Relaxed point defects in CsDyMgSe3 (Cmcm)

Each is one defect in a periodic cell, named by the atoms that it adds and removes. Nearby atoms may have rearranged, and its site needn't be the most stable one. Unless it was free, the lattice is the bulk crystal's, which may come from another functional.

As in place of one Se atom (AsCs8Dy8Mg8Se23, charge +1), relaxed in r2SCAN:
48
Lattice="6.3743 8.0405 0 4.2495 0 11.1617 10.6238 -8.0405 0" pbc="T T T"
Dy 12.767 -0.052 0.026
Dy 6.446 7.893 0.117
Se 10.648 1.853 0.542
Se 8.603 -6.286 0.592
Se 6.3 1.811 0.56
Se 2.286 1.54 0.865
Cs 6.51 -3.972 2.543
Cs 10.604 -3.857 2.737
Cs 14.841 -3.882 2.732
Se 8.522 -0.775 2.749
Mg 10.673 0.636 2.74
Se 12.768 -0.871 2.797
Mg 14.92 0.572 2.819
Mg 6.35 0.698 2.844
Cs 8.552 4.142 2.839
Se 17.014 -0.977 2.894
Mg 2.216 0.35 3.089
As 4.586 -1.092 3.434
Se 10.67 1.903 4.932
Se 12.57 -6.008 4.982
Se 14.839 1.861 4.987
Se 6.444 2.082 5.019
Dy 8.554 0.138 5.436
Se 5.967 -1.673 5.541
Dy 12.75 -0.015 5.566
Dy 16.933 0.012 5.676
Dy 4.093 0.547 5.767
Se 10.516 -1.85 6.096
Se 14.834 -1.865 6.215
Se 8.523 6.392 6.256
Mg 6.244 -0.605 8.179
Mg 10.617 -0.673 8.296
Se 8.428 0.79 8.269
Cs 10.557 3.836 8.268
Cs 6.416 3.975 8.321
Cs 12.714 -4.136 8.411
Mg 14.84 -0.62 8.411
Se 12.701 0.84 8.354
Se 16.974 0.858 8.439
Cs 14.905 3.773 8.408
Mg 19.138 -0.554 8.488
Se 4.274 0.97 8.539
Se 12.77 6.099 10.312
Se 10.624 -1.899 10.514
Se 14.857 -1.876 10.589
Se 19.156 -1.925 10.598
Dy 8.541 -0.064 10.945
Dy 12.735 0.019 11.155

As in place of one Se atom (AsCs8Dy8Mg8Se23, charge +3), loosely relaxed in r2SCAN:
48
Lattice="6.3743 8.0405 0 4.2495 0 11.1617 10.6238 -8.0405 0" pbc="T T T"
Dy 6.413 7.973 0.095
Se 10.606 1.771 0.486
Se 8.537 -6.276 0.562
Se 6.244 1.757 0.62
Se 2.232 1.773 0.66
Cs 6.425 -4.039 2.534
Cs 8.504 4.08 2.456
Cs 10.542 -3.81 2.704
Cs 14.877 -3.782 2.668
Se 12.754 -0.898 2.75
Mg 10.63 0.572 2.7
Se 8.422 -0.874 2.767
Mg 14.871 0.58 2.776
Mg 6.415 0.688 2.85
Se 17.082 -0.874 2.854
Mg 1.974 0.814 2.899
As 4.297 -1.683 4.457
Se 10.665 1.87 4.877
Se 6.488 2.086 4.918
Se 12.621 -5.903 4.988
Se 14.835 1.865 4.952
Dy 12.742 -0.067 5.533
Dy 8.624 0.09 5.456
Dy 16.867 0.103 5.583
Dy 4.228 0.84 5.83
Se 6.175 -1.775 5.997
Se 8.799 6.359 6.027
Se 10.536 -1.888 6.09
Se 14.93 -1.88 6.137
Se 8.452 0.837 8.233
Mg 10.606 -0.713 8.296
Mg 6.263 -0.57 8.308
Se 17.05 0.746 8.336
Se 12.714 0.757 8.335
Mg 14.863 -0.69 8.366
Mg 19.265 -0.522 8.419
Cs 14.888 3.738 8.369
Cs 10.664 3.767 8.394
Cs 12.661 -4.117 8.498
Cs 6.439 3.967 8.528
Se 4.296 1.059 8.556
Se 12.77 6.161 10.45
Se 10.514 -1.886 10.55
Se 19.222 -1.905 10.499
Se 14.844 -1.912 10.573
Dy 8.476 0.025 10.856
Dy 12.71 -0.066 11.112
Dy 17.01 -0.087 11.146

As in place of one Se atom (AsCs8Dy8Mg8Se23, charge +2, atomic moments summing to 0.5 μB), loosely relaxed in r2SCAN:
48
Lattice="6.3743 8.0405 0 4.2495 0 11.1617 10.6238 -8.0405 0" pbc="T T T"
Dy 12.77 -0.082 0.011
Dy 6.432 7.931 0.117
Se 10.619 1.789 0.51
Se 8.571 -6.293 0.587
Se 6.241 1.716 0.658
Se 2.261 1.664 0.766
Cs 6.483 -4.046 2.53
Cs 8.496 4.051 2.575
Cs 10.579 -3.84 2.715
Cs 14.875 -3.824 2.696
Mg 10.648 0.58 2.715
Se 12.772 -0.889 2.783
Se 8.465 -0.85 2.765
Mg 14.913 0.567 2.81
Se 17.079 -0.927 2.884
Mg 6.289 0.566 2.902
Mg 2.113 0.618 3.01
As 4.508 -1.41 3.932
Se 10.675 1.897 4.882
Se 6.449 2.076 4.948
Se 12.609 -5.905 4.99
Se 14.853 1.862 4.973
Dy 8.597 0.134 5.437
Dy 12.754 -0.028 5.557
Dy 16.93 0.05 5.654
Se 6.1 -1.685 5.793
Dy 4.16 0.731 5.837
Se 10.529 -1.852 6.088
Se 8.67 6.443 6.118
Se 14.883 -1.855 6.192
Mg 6.242 -0.568 8.245
Se 8.439 0.83 8.236
Cs 10.601 3.823 8.239
Mg 10.609 -0.691 8.295
Mg 14.846 -0.633 8.406
Mg 19.198 -0.537 8.44
Se 12.693 0.81 8.358
Se 17.007 0.821 8.408
Cs 14.891 3.756 8.365
Cs 6.43 3.999 8.392
Cs 12.689 -4.107 8.458
Se 4.282 1.039 8.577
Se 12.759 6.119 10.365
Se 10.548 -1.903 10.527
Se 19.194 -1.918 10.539
Se 14.848 -1.902 10.584
Dy 8.485 -0.02 10.869
Dy 12.705 -0.042 11.148
